Relaxed structures: Pnma GdGaO3(100) on Cmcm NaAlF4(010)

1 cell of GdGaO3(100) on 2 of NaAlF4(010), with [001] along [001]; the film is strained by −1.3% and −4.8% in the plane and +3.2% along its normal. The learned potential PET-MAD placed the film on the substrate, for up to three pairs of terminations. DFT then relaxed up to 6 Å on each side of the interface, with the rest of the substrate held and the rest of the film rigid, and the same atoms of each slab alone.

The interface (12 Al, 48 F, 14 Ga, 14 Gd, 12 Na and 42 O atoms), relaxed in r2SCAN+rVV10:
142
Lattice="0 5.2148 0 -7.2127 0 0 0 0 56" pbc="T T F"
F -3.608 0.036 7.594
F -0.002 0.036 7.594
F -3.607 2.583 7.604
F -0.001 2.583 7.604
Na -5.412 3.917 7.586
Na -1.806 3.917 7.586
Al -3.607 1.304 8.809
Al 0 1.304 8.809
F -5.41 1.302 8.904
F -1.804 1.302 8.904
F -3.609 2.602 10.116
F -0.002 2.602 10.116
F -3.607 5.211 10.108
F 0 5.211 10.108
F -5.409 3.912 11.318
F -1.803 3.912 11.318
Al -7.212 3.911 11.383
Al -3.606 3.911 11.383
F -3.606 2.666 12.646
F 0 2.666 12.646
F -3.606 5.156 12.646
F 0 5.156 12.646
Na -5.41 1.304 12.999
Na -1.803 1.304 12.999
Na -3.606 3.911 14.614
Na 0 3.911 14.614
F -5.41 0.059 14.968
F -1.803 0.059 14.968
F -5.41 2.549 14.968
F -1.803 2.549 14.968
Al -5.41 1.304 16.232
Al -1.803 1.304 16.232
F -3.606 1.304 16.295
F 0 1.304 16.295
F -5.41 0 17.498
F -1.803 0 17.498
F -5.41 2.607 17.498
F -1.803 2.607 17.498
F -3.606 3.911 18.701
F 0 3.911 18.701
Al -5.41 3.911 18.765
Al -1.803 3.911 18.765
F -5.41 2.666 20.028
F -1.803 2.666 20.028
F -5.41 5.156 20.028
F -1.803 5.156 20.028
Na -3.606 1.304 20.382
Na 0 1.304 20.382
Na -5.41 3.911 21.997
Na -1.803 3.911 21.997
F -3.606 0.059 22.35
F 0 0.059 22.35
F -3.606 2.549 22.35
F 0 2.549 22.35
Al -7.208 1.29 23.625
Al -3.607 1.298 23.609
F -1.795 1.2 23.693
F -5.413 1.424 23.686
F -7.058 5.095 24.787
F -3.737 5.15 24.809
F -3.492 2.577 24.889
F -0.113 2.485 25.039
F -5.42 3.647 26.123
Al -3.594 3.913 26.148
F -1.77 4.115 26.054
Al -7.196 3.946 26.189
F -3.718 0.002 27.267
F -7.08 0.104 27.268
Na -1.872 1.192 27.415
Na -5.289 1.464 27.391
F -3.438 2.708 27.373
F -0.109 2.855 27.652
O -2.013 1.541 29.623
O -5.274 1.575 29.613
Gd -0.045 2.485 30.037
O -3.649 4.534 30.228
O -0.034 0.138 30.499
Ga -5.343 5.199 30.629
Ga -1.949 5.187 30.651
Gd -3.643 2.442 30.871
O -5.807 3.489 31.637
O -1.486 3.49 31.631
O -5.106 0.842 32.331
O -2.177 0.841 32.341
Gd -0.032 4.932 32.927
O -3.644 2.998 33.172
Ga -5.443 2.471 33.376
Ga -1.848 2.471 33.386
O -0.038 1.929 33.54
Gd -3.644 5.16 33.85
O -5.811 4.053 34.518
O -1.469 4.061 34.513
O -5.07 1.439 35.133
O -2.228 1.464 35.127
Gd -0.039 2.551 35.824
O -3.631 4.499 36.059
Ga -5.446 5.06 36.25
Ga -1.84 5.06 36.25
O -0.048 0.404 36.439
Gd -3.642 2.354 36.674
O -1.452 3.44 37.371
O -5.821 3.465 37.365
O -5.059 0.833 37.981
O -2.216 0.857 37.986
Gd -0.035 4.96 38.68
O -3.655 3.01 38.915
Ga -5.446 2.451 39.104
Ga -1.839 2.452 39.103
O -0.024 1.891 39.293
Gd -3.644 5.158 39.528
O -1.463 4.046 40.222
O -5.834 4.071 40.225
O -5.07 1.439 40.841
O -2.228 1.464 40.835
Gd -0.039 2.551 41.533
O -3.631 4.499 41.768
Ga -5.446 5.06 41.958
Ga -1.84 5.06 41.959
O -0.048 0.404 42.147
Gd -3.642 2.354 42.382
O -1.452 3.44 43.079
O -5.821 3.465 43.074
O -2.229 0.847 43.672
O -5.064 0.854 43.669
Gd -0.038 4.967 44.342
O -3.642 3.006 44.639
Ga -5.459 2.438 44.809
Ga -1.826 2.436 44.809
O -0.035 1.875 45.026
Gd -3.645 5.2 45.248
O -5.805 4.082 45.834
O -1.481 4.08 45.834
O -5.079 1.41 46.513
O -2.206 1.411 46.511
Gd -0.036 2.453 47.317
O -3.642 4.786 47.649
Ga -5.572 4.914 47.554
Ga -1.712 4.914 47.551
O -0.036 0.398 48.002
Gd -3.643 2.516 47.96
O -5.614 3.296 48.523
O -1.672 3.296 48.519

The strained slab of Pnma GdGaO3(100) alone (14 Ga, 14 Gd and 42 O atoms), relaxed in r2SCAN+rVV10:
70
Lattice="0 5.2148 0 -7.2127 0 0 0 0 32" pbc="T T F"
O -5.325 1.688 6.559
O -1.959 1.688 6.559
Gd -0.036 2.665 6.995
O -0.035 5.047 7.047
O -3.642 4.608 7.088
Ga -5.362 0.056 7.464
Ga -1.922 0.056 7.465
Gd -3.642 2.505 7.778
O -5.793 3.566 8.602
O -1.492 3.568 8.602
O -5.14 0.878 9.203
O -2.143 0.88 9.203
Gd -0.034 4.958 9.856
O -3.643 3.015 10.094
Ga -5.443 2.507 10.28
Ga -1.842 2.51 10.281
O -0.036 1.959 10.444
Gd -3.64 5.199 10.726
O -5.814 4.092 11.426
O -1.464 4.1 11.422
O -5.069 1.473 12.028
O -2.226 1.498 12.022
Gd -0.037 2.584 12.72
O -3.629 4.533 12.955
Ga -5.444 5.094 13.146
Ga -1.839 5.094 13.146
O -0.047 0.437 13.334
Gd -3.64 2.388 13.569
O -5.819 3.499 14.261
O -1.451 3.474 14.267
O -5.058 0.867 14.877
O -2.215 0.891 14.881
Gd -0.033 4.993 15.575
O -3.653 3.044 15.81
Ga -5.444 2.485 15.999
Ga -1.838 2.486 15.998
O -0.022 1.925 16.188
Gd -3.643 5.192 16.424
O -5.833 4.104 17.121
O -1.461 4.08 17.117
O -5.069 1.473 17.737
O -2.226 1.498 17.73
Gd -0.037 2.584 18.428
O -3.629 4.533 18.663
Ga -5.444 5.094 18.854
Ga -1.839 5.094 18.854
O -0.047 0.437 19.043
Gd -3.64 2.388 19.277
O -5.819 3.499 19.969
O -1.451 3.474 19.975
O -5.062 0.888 20.565
O -2.227 0.88 20.568
Gd -0.037 5 21.237
O -3.641 3.039 21.535
Ga -5.457 2.472 21.705
Ga -1.825 2.47 21.704
O -0.034 1.909 21.922
Gd -3.643 0.018 22.143
O -5.804 4.116 22.73
O -1.48 4.114 22.729
O -5.078 1.444 23.409
O -2.205 1.445 23.406
Gd -0.035 2.487 24.213
Ga -5.571 4.948 24.449
Ga -1.71 4.947 24.447
O -3.64 4.82 24.545
O -0.035 0.432 24.898
Gd -3.641 2.55 24.855
O -5.612 3.33 25.418
O -1.67 3.33 25.414
